Relaxed structures from a DFT study of the etch step (*Si)2SiCl2 + HCl(g) → (*Si)SiCl3 + *SiH (HCl breaking the Si-Si back bond; once the site has reacted with 1 HCl) on Si(100)-(2×1), with one H on each dimer atom

They can include metastable forms and reference structures, such as a clean host or a free molecule. Learned potentials proposed many of the starting structures, and made any amorphous part.

A slab (Cl2H24Si56), relaxed in r2SCAN+rVV10 with the first 32 atoms held:
82
Lattice="10.8715 0 0 0 10.8715 0 0 0 22.5" pbc="T T F"
H 0.806 0.806 6.005
H 6.239 0.804 6
H 1.912 1.912 6.005
H 7.35 1.914 6
H 3.524 3.524 6.005
H 8.957 3.522 6
H 4.63 4.63 6.005
H 10.068 4.632 6
H 0.804 6.239 6
H 6.242 6.242 6.005
H 7.348 7.348 6.005
H 1.914 7.35 6
H 3.522 8.957 6
H 8.959 8.959 6.005
H 4.632 10.068 6
H 10.066 10.066 6.005
Si 0 0 6.928
Si 5.436 0 6.928
Si 2.718 2.718 6.928
Si 8.154 2.718 6.928
Si 0 5.436 6.928
Si 5.436 5.436 6.928
Si 2.718 8.154 6.928
Si 8.154 8.154 6.928
Si 4.077 1.359 8.287
Si 9.513 1.359 8.287
Si 1.359 4.077 8.287
Si 6.795 4.077 8.287
Si 4.077 6.795 8.287
Si 9.513 6.795 8.287
Si 1.359 9.513 8.287
Si 6.795 9.513 8.287
Si 8.129 0.025 9.646
Si 0.002 2.735 9.645
Si 5.461 2.693 9.644
Si 8.161 5.421 9.638
Si 2.692 5.462 9.649
Si 0.02 8.133 9.643
Si 5.419 8.151 9.644
Si 2.732 10.864 9.638
Si 4.077 4.077 10.92
Si 9.51 9.514 10.92
Si 1.393 1.381 10.961
Si 9.527 4.093 11.031
Si 6.772 6.76 10.96
Si 4.062 9.5 11.031
Si 6.792 1.362 11.091
Si 1.352 6.802 11.088
Si 0.008 0.009 12.23
Si 8.143 8.146 12.231
Si 2.77 2.753 12.305
Si 5.402 5.384 12.306
Si 8.191 2.76 12.432
Si 5.395 10.834 12.431
Si 10.835 5.452 12.467
Si 2.702 8.19 12.466
Si 9.591 1.312 13.686
Si 1.374 4.011 13.719
Si 4.141 6.78 13.72
Si 9.422 6.891 13.745
Si 6.841 9.434 13.689
Si 1.263 9.602 13.744
Si 4.026 1.379 13.75
Si 6.773 4.127 13.752
H 6.84 1.313 14.767
Si 10.294 8.732 14.937
Si 8.611 10.414 14.877
Si 2.202 0.508 14.97
Si 0.49 2.209 14.958
Si 5.792 2.359 14.956
Si 2.733 5.419 15.005
Si 7.644 5.951 14.972
Si 5.943 7.662 14.96
Cl 1.526 6.613 16.185
H 0.097 2.595 16.344
H 5.555 8.055 16.345
H 8.254 10.775 16.281
H 2.562 0.129 16.367
H 5.68 2.474 16.428
Cl 3.798 4.363 16.428
H 8.022 5.594 16.371
H 10.534 8.492 16.384

A slab (Cl2H24Si56), relaxed in r2SCAN+rVV10 with the first 32 atoms held:
82
Lattice="10.8715 0 0 0 10.8715 0 0 0 25" pbc="T T F"
H 0.806 0.806 6.005
H 6.239 0.804 6
H 1.912 1.912 6.005
H 7.35 1.914 6
H 3.524 3.524 6.005
H 8.957 3.522 6
H 4.63 4.63 6.005
H 10.068 4.632 6
H 0.804 6.239 6
H 6.242 6.242 6.005
H 7.348 7.348 6.005
H 1.914 7.35 6
H 3.522 8.957 6
H 8.959 8.959 6.005
H 4.632 10.068 6
H 10.066 10.066 6.005
Si 0 0 6.928
Si 5.436 0 6.928
Si 2.718 2.718 6.928
Si 8.154 2.718 6.928
Si 0 5.436 6.928
Si 5.436 5.436 6.928
Si 2.718 8.154 6.928
Si 8.154 8.154 6.928
Si 4.077 1.359 8.287
Si 9.513 1.359 8.287
Si 1.359 4.077 8.287
Si 6.795 4.077 8.287
Si 4.077 6.795 8.287
Si 9.513 6.795 8.287
Si 1.359 9.513 8.287
Si 6.795 9.513 8.287
Si 8.129 0.025 9.646
Si 0.003 2.735 9.644
Si 5.461 2.692 9.644
Si 8.161 5.421 9.638
Si 2.691 5.462 9.648
Si 0.02 8.133 9.642
Si 5.42 8.151 9.643
Si 2.732 10.863 9.637
Si 4.078 4.077 10.919
Si 9.51 9.514 10.919
Si 1.393 1.38 10.96
Si 9.527 4.091 11.03
Si 6.772 6.76 10.96
Si 4.064 9.5 11.03
Si 6.793 1.362 11.091
Si 1.353 6.802 11.087
Si 0.008 0.008 12.23
Si 8.144 8.145 12.23
Si 2.77 2.752 12.304
Si 5.402 5.384 12.306
Si 8.192 2.759 12.431
Si 5.396 10.833 12.431
Si 10.835 5.451 12.466
Si 2.703 8.19 12.465
Si 9.591 1.311 13.686
Si 4.026 1.378 13.749
Si 1.375 4.011 13.718
Si 4.142 6.781 13.719
Si 9.424 6.89 13.744
Si 6.842 9.434 13.688
Si 1.264 9.602 13.744
Si 6.773 4.127 13.751
H 6.842 1.31 14.752
Si 10.296 8.73 14.935
Si 8.612 10.413 14.877
Si 2.203 0.509 14.97
Si 0.491 2.209 14.957
Si 5.795 2.356 14.95
Si 2.734 5.42 15.004
Si 7.644 5.951 14.97
Si 5.944 7.662 14.96
Cl 1.531 6.609 16.193
H 0.097 2.595 16.343
H 5.557 8.057 16.344
H 8.252 10.776 16.28
H 2.564 0.131 16.367
H 5.687 2.464 16.423
Cl 3.806 4.358 16.419
H 8.022 5.593 16.369
H 10.542 8.487 16.381

A slab (Cl3H25Si56), relaxed in r2SCAN+rVV10 with the first 32 atoms held:
84
Lattice="10.8715 0 0 0 10.8715 0 0 0 25" pbc="T T F"
H 0.806 0.806 6.005
H 6.239 0.804 6
H 1.912 1.912 6.005
H 7.35 1.914 6
H 3.524 3.524 6.005
H 8.957 3.522 6
H 4.63 4.63 6.005
H 10.068 4.632 6
H 0.804 6.239 6
H 6.242 6.242 6.005
H 7.348 7.348 6.005
H 1.914 7.35 6
H 3.522 8.957 6
H 8.959 8.959 6.005
H 4.632 10.068 6
H 10.066 10.066 6.005
Si 0 0 6.928
Si 5.436 0 6.928
Si 2.718 2.718 6.928
Si 8.154 2.718 6.928
Si 0 5.436 6.928
Si 5.436 5.436 6.928
Si 2.718 8.154 6.928
Si 8.154 8.154 6.928
Si 4.077 1.359 8.287
Si 9.513 1.359 8.287
Si 1.359 4.077 8.287
Si 6.795 4.077 8.287
Si 4.077 6.795 8.287
Si 9.513 6.795 8.287
Si 1.359 9.513 8.287
Si 6.795 9.513 8.287
Si 8.129 0.025 9.646
Si 0.002 2.736 9.644
Si 5.461 2.693 9.644
Si 8.16 5.421 9.639
Si 2.692 5.462 9.648
Si 0.02 8.133 9.643
Si 5.419 8.151 9.644
Si 2.733 10.863 9.637
Si 4.078 4.078 10.92
Si 9.51 9.514 10.92
Si 1.392 1.378 10.958
Si 9.527 4.093 11.032
Si 6.771 6.76 10.962
Si 4.063 9.5 11.031
Si 6.792 1.362 11.091
Si 1.353 6.802 11.087
Si 0.006 0.009 12.23
Si 8.144 8.146 12.231
Si 2.772 2.747 12.298
Si 5.4 5.384 12.309
Si 8.19 2.76 12.432
Si 5.396 10.833 12.432
Si 10.837 5.453 12.467
Si 2.7 8.193 12.466
Si 9.589 1.312 13.686
Si 1.375 4.001 13.711
Si 4.141 6.788 13.722
Si 9.423 6.891 13.745
Si 6.841 9.434 13.69
Si 1.263 9.605 13.745
Si 4.025 1.378 13.75
Si 6.772 4.126 13.753
H 6.836 1.314 14.775
Si 10.292 8.736 14.936
Si 8.608 10.416 14.88
Si 2.203 0.509 14.975
Si 0.49 2.207 14.958
Si 5.788 2.361 14.958
Si 2.741 5.404 14.992
Si 7.645 5.95 14.972
Si 5.947 7.662 14.965
Cl 1.467 6.561 16.168
H 0.098 2.602 16.342
H 5.562 8.055 16.349
H 8.253 10.777 16.284
H 2.562 0.133 16.371
H 5.665 2.481 16.428
Cl 3.81 4.398 16.445
H 8.024 5.593 16.37
H 10.539 8.497 16.383
H 2.773 7.925 17.668
Cl 3.358 8.749 18.465

A slab (Cl3H25Si56), relaxed in r2SCAN+rVV10 with the first 32 atoms held:
84
Lattice="10.8715 0 0 0 10.8715 0 0 0 25" pbc="T T F"
H 0.806 0.806 6.005
H 6.239 0.804 6
H 1.912 1.912 6.005
H 7.35 1.914 6
H 3.524 3.524 6.005
H 8.957 3.522 6
H 4.63 4.63 6.005
H 10.068 4.632 6
H 0.804 6.239 6
H 6.242 6.242 6.005
H 7.348 7.348 6.005
H 1.914 7.35 6
H 3.522 8.957 6
H 8.959 8.959 6.005
H 4.632 10.068 6
H 10.066 10.066 6.005
Si 0 0 6.928
Si 5.436 0 6.928
Si 2.718 2.718 6.928
Si 8.154 2.718 6.928
Si 0 5.436 6.928
Si 5.436 5.436 6.928
Si 2.718 8.154 6.928
Si 8.154 8.154 6.928
Si 4.077 1.359 8.287
Si 9.513 1.359 8.287
Si 1.359 4.077 8.287
Si 6.795 4.077 8.287
Si 4.077 6.795 8.287
Si 9.513 6.795 8.287
Si 1.359 9.513 8.287
Si 6.795 9.513 8.287
Si 8.128 0.026 9.646
Si 0.002 2.735 9.644
Si 5.461 2.693 9.645
Si 8.161 5.421 9.638
Si 2.691 5.463 9.649
Si 0.02 8.134 9.643
Si 5.42 8.15 9.644
Si 2.733 10.863 9.638
Si 4.078 4.078 10.919
Si 9.51 9.514 10.919
Si 1.394 1.382 10.96
Si 9.526 4.092 11.032
Si 6.772 6.76 10.962
Si 4.063 9.499 11.031
Si 6.792 1.362 11.09
Si 1.353 6.801 11.088
Si 0.007 0.01 12.229
Si 8.146 8.146 12.231
Si 2.77 2.753 12.304
Si 5.401 5.384 12.307
Si 8.19 2.76 12.431
Si 5.397 10.832 12.431
Si 10.835 5.452 12.467
Si 2.705 8.188 12.467
Si 9.588 1.312 13.686
Si 4.032 1.383 13.748
Si 1.377 4.014 13.718
Si 4.143 6.779 13.723
Si 9.424 6.89 13.745
Si 6.842 9.433 13.688
Si 1.261 9.598 13.741
Si 6.773 4.128 13.752
H 6.841 1.312 14.762
Si 10.293 8.732 14.937
Si 8.611 10.413 14.879
Si 2.197 0.516 14.952
Si 0.486 2.214 14.955
Si 5.796 2.36 14.957
Si 2.735 5.419 15.007
Si 7.646 5.951 14.972
Si 5.946 7.662 14.962
Cl 1.524 6.608 16.184
H 0.101 2.593 16.346
H 5.562 8.057 16.347
H 8.251 10.775 16.281
H 2.553 0.152 16.359
H 5.677 2.472 16.428
Cl 3.796 4.359 16.429
H 8.026 5.589 16.368
H 10.547 8.491 16.382
H 2.933 9.394 17.493
Cl 3.481 8.915 18.55

A slab (Cl3H25Si56), relaxed in r2SCAN+rVV10 with the first 32 atoms held:
84
Lattice="10.8715 0 0 0 10.8715 0 0 0 25" pbc="T T F"
H 0.806 0.806 6.005
H 6.239 0.804 6
H 1.912 1.912 6.005
H 7.35 1.914 6
H 3.524 3.524 6.005
H 8.957 3.522 6
H 4.63 4.63 6.005
H 10.068 4.632 6
H 0.804 6.239 6
H 6.242 6.242 6.005
H 7.348 7.348 6.005
H 1.914 7.35 6
H 3.522 8.957 6
H 8.959 8.959 6.005
H 4.632 10.068 6
H 10.066 10.066 6.005
Si 0 0 6.928
Si 5.436 0 6.928
Si 2.718 2.718 6.928
Si 8.154 2.718 6.928
Si 0 5.436 6.928
Si 5.436 5.436 6.928
Si 2.718 8.154 6.928
Si 8.154 8.154 6.928
Si 4.077 1.359 8.287
Si 9.513 1.359 8.287
Si 1.359 4.077 8.287
Si 6.795 4.077 8.287
Si 4.077 6.795 8.287
Si 9.513 6.795 8.287
Si 1.359 9.513 8.287
Si 6.795 9.513 8.287
Si 8.128 0.026 9.646
Si 0.003 2.735 9.643
Si 5.462 2.693 9.645
Si 8.161 5.421 9.639
Si 2.691 5.463 9.648
Si 0.02 8.134 9.643
Si 5.42 8.151 9.644
Si 2.734 10.862 9.637
Si 4.078 4.078 10.919
Si 9.51 9.514 10.919
Si 1.393 1.379 10.958
Si 9.527 4.091 11.032
Si 6.771 6.76 10.962
Si 4.063 9.499 11.032
Si 6.792 1.361 11.091
Si 1.354 6.802 11.088
Si 0.007 0.009 12.23
Si 8.146 8.145 12.23
Si 2.773 2.747 12.3
Si 5.399 5.385 12.309
Si 8.191 2.759 12.431
Si 5.396 10.833 12.433
Si 10.837 5.452 12.467
Si 2.701 8.193 12.468
Si 9.59 1.312 13.687
Si 1.376 4.001 13.711
Si 4.142 6.787 13.723
Si 9.424 6.891 13.743
Si 6.843 9.434 13.687
Si 1.263 9.606 13.744
Si 4.027 1.379 13.751
Si 6.773 4.127 13.751
H 6.84 1.313 14.767
Si 10.294 8.734 14.934
Si 8.611 10.415 14.879
Si 2.205 0.509 14.975
Si 0.492 2.206 14.959
Si 5.793 2.361 14.954
Si 2.743 5.404 14.992
Si 7.647 5.949 14.97
Si 5.95 7.662 14.963
Cl 1.473 6.559 16.174
H 0.098 2.601 16.343
H 5.569 8.056 16.349
H 8.251 10.775 16.281
H 2.563 0.133 16.371
H 5.673 2.481 16.424
Cl 3.813 4.391 16.44
H 8.027 5.589 16.366
H 10.547 8.489 16.378
H 2.815 7.819 17.712
Cl 3.383 8.654 18.511

A slab (Cl3H25Si56), relaxed in r2SCAN+rVV10 with the first 32 atoms held:
84
Lattice="10.8715 0 0 0 10.8715 0 0 0 25" pbc="T T F"
H 0.806 0.806 6.005
H 6.239 0.804 6
H 1.912 1.912 6.005
H 7.35 1.914 6
H 3.524 3.524 6.005
H 8.957 3.522 6
H 4.63 4.63 6.005
H 10.068 4.632 6
H 0.804 6.239 6
H 6.242 6.242 6.005
H 7.348 7.348 6.005
H 1.914 7.35 6
H 3.522 8.957 6
H 8.959 8.959 6.005
H 4.632 10.068 6
H 10.066 10.066 6.005
Si 0 0 6.928
Si 5.436 0 6.928
Si 2.718 2.718 6.928
Si 8.154 2.718 6.928
Si 0 5.436 6.928
Si 5.436 5.436 6.928
Si 2.718 8.154 6.928
Si 8.154 8.154 6.928
Si 4.077 1.359 8.287
Si 9.513 1.359 8.287
Si 1.359 4.077 8.287
Si 6.795 4.077 8.287
Si 4.077 6.795 8.287
Si 9.513 6.795 8.287
Si 1.359 9.513 8.287
Si 6.795 9.513 8.287
Si 8.129 0.021 9.638
Si 5.443 2.692 9.645
Si 8.19 5.409 9.627
Si 2.685 5.456 9.647
Si 0.022 8.116 9.638
Si 5.414 8.17 9.636
Si 2.726 0.016 9.664
Si 0.006 2.734 9.652
Si 4.063 4.079 10.929
Si 6.82 6.792 10.896
Si 9.52 9.508 10.897
Si 1.397 1.428 11.015
Si 4.059 9.511 11.049
Si 6.783 1.354 11.07
Si 9.534 4.075 11.054
Si 1.337 6.77 11.094
Si 5.473 5.41 12.186
Si 8.152 8.159 12.223
Si 0.013 10.851 12.212
Si 8.181 2.716 12.42
Si 2.761 2.823 12.414
Si 2.699 8.155 12.441
Si 10.824 5.431 12.522
Si 5.406 10.855 12.451
Si 4.184 6.733 13.591
Si 9.53 1.215 13.655
Si 6.771 4.134 13.667
Si 9.395 6.882 13.749
Si 6.822 9.415 13.693
Si 1.27 9.559 13.717
Si 4.034 1.398 13.777
Si 1.283 3.998 13.902
H 3.437 5.657 14.296
Si 2.205 0.454 14.948
Si 0.409 2.052 14.937
Si 7.587 5.95 14.931
Si 5.888 7.634 14.909
Si 10.325 8.68 14.945
Si 8.599 10.344 14.908
Si 5.496 2.735 15.039
H 6.436 1.858 15.797
H 4.777 3.585 16.018
Si 1.578 4.979 16.063
H 2.542 0.07 16.35
H 10.847 2.301 16.336
H 7.853 5.579 16.346
H 5.486 8.025 16.291
H 8.242 10.76 16.296
H 10.665 8.355 16.356
Cl 2.388 6.831 16.474
Cl 10.515 5.17 16.739
Cl 2.485 3.679 17.371

A slab (Cl3H25Si56), relaxed in r2SCAN+rVV10 with the first 32 atoms held:
84
Lattice="10.8715 0 0 0 10.8715 0 0 0 25" pbc="T T F"
H 0.806 0.806 6.006
H 6.239 0.804 6
H 1.912 1.912 6.006
H 7.35 1.914 6
H 3.524 3.524 6.006
H 8.957 3.522 6
H 4.63 4.63 6.006
H 10.068 4.632 6
H 0.804 6.239 6
H 6.242 6.242 6.006
H 7.348 7.348 6.006
H 1.914 7.35 6
H 3.522 8.957 6
H 8.959 8.959 6.006
H 4.632 10.068 6
H 10.066 10.066 6.006
Si 0 0 6.928
Si 5.436 0 6.928
Si 2.718 2.718 6.928
Si 8.154 2.718 6.928
Si 0 5.436 6.928
Si 5.436 5.436 6.928
Si 2.718 8.154 6.928
Si 8.154 8.154 6.928
Si 4.077 1.359 8.287
Si 9.513 1.359 8.287
Si 1.359 4.077 8.287
Si 6.795 4.077 8.287
Si 4.077 6.795 8.287
Si 9.513 6.795 8.287
Si 1.359 9.513 8.287
Si 6.795 9.513 8.287
Si 8.13 0.021 9.639
Si 5.445 2.692 9.645
Si 8.188 5.41 9.627
Si 2.686 5.456 9.647
Si 0.023 8.115 9.64
Si 5.415 8.17 9.637
Si 2.725 0.016 9.665
Si 0.007 2.735 9.654
Si 4.066 4.081 10.932
Si 6.822 6.793 10.897
Si 9.52 9.509 10.901
Si 1.398 1.428 11.019
Si 6.783 1.354 11.073
Si 9.531 4.074 11.052
Si 1.337 6.772 11.095
Si 4.06 9.509 11.051
Si 5.477 5.41 12.19
Si 8.151 8.161 12.227
Si 0.014 10.853 12.219
Si 8.18 2.718 12.425
Si 2.764 2.826 12.416
Si 2.699 8.152 12.447
Si 10.82 5.432 12.519
Si 5.405 10.855 12.452
Si 4.189 6.732 13.598
Si 9.532 1.217 13.662
Si 6.769 4.134 13.675
Si 6.823 9.417 13.699
Si 1.271 9.559 13.725
Si 4.036 1.398 13.78
Si 9.396 6.882 13.752
Si 1.281 4.004 13.898
H 3.459 5.648 14.31
Si 0.412 2.058 14.94
Si 7.589 5.95 14.938
Si 5.892 7.636 14.917
Si 10.323 8.681 14.949
Si 8.598 10.346 14.914
Si 2.206 0.457 14.953
Si 5.532 2.696 15.045
H 6.504 1.782 15.714
Si 1.578 5.003 16.046
H 4.865 3.492 16.102
H 10.862 2.309 16.343
H 5.486 8.024 16.298
H 8.247 10.756 16.304
H 2.541 0.078 16.356
H 7.855 5.585 16.355
Cl 2.355 6.873 16.439
H 10.652 8.362 16.364
Cl 10.52 5.167 16.746
Cl 2.525 3.729 17.349
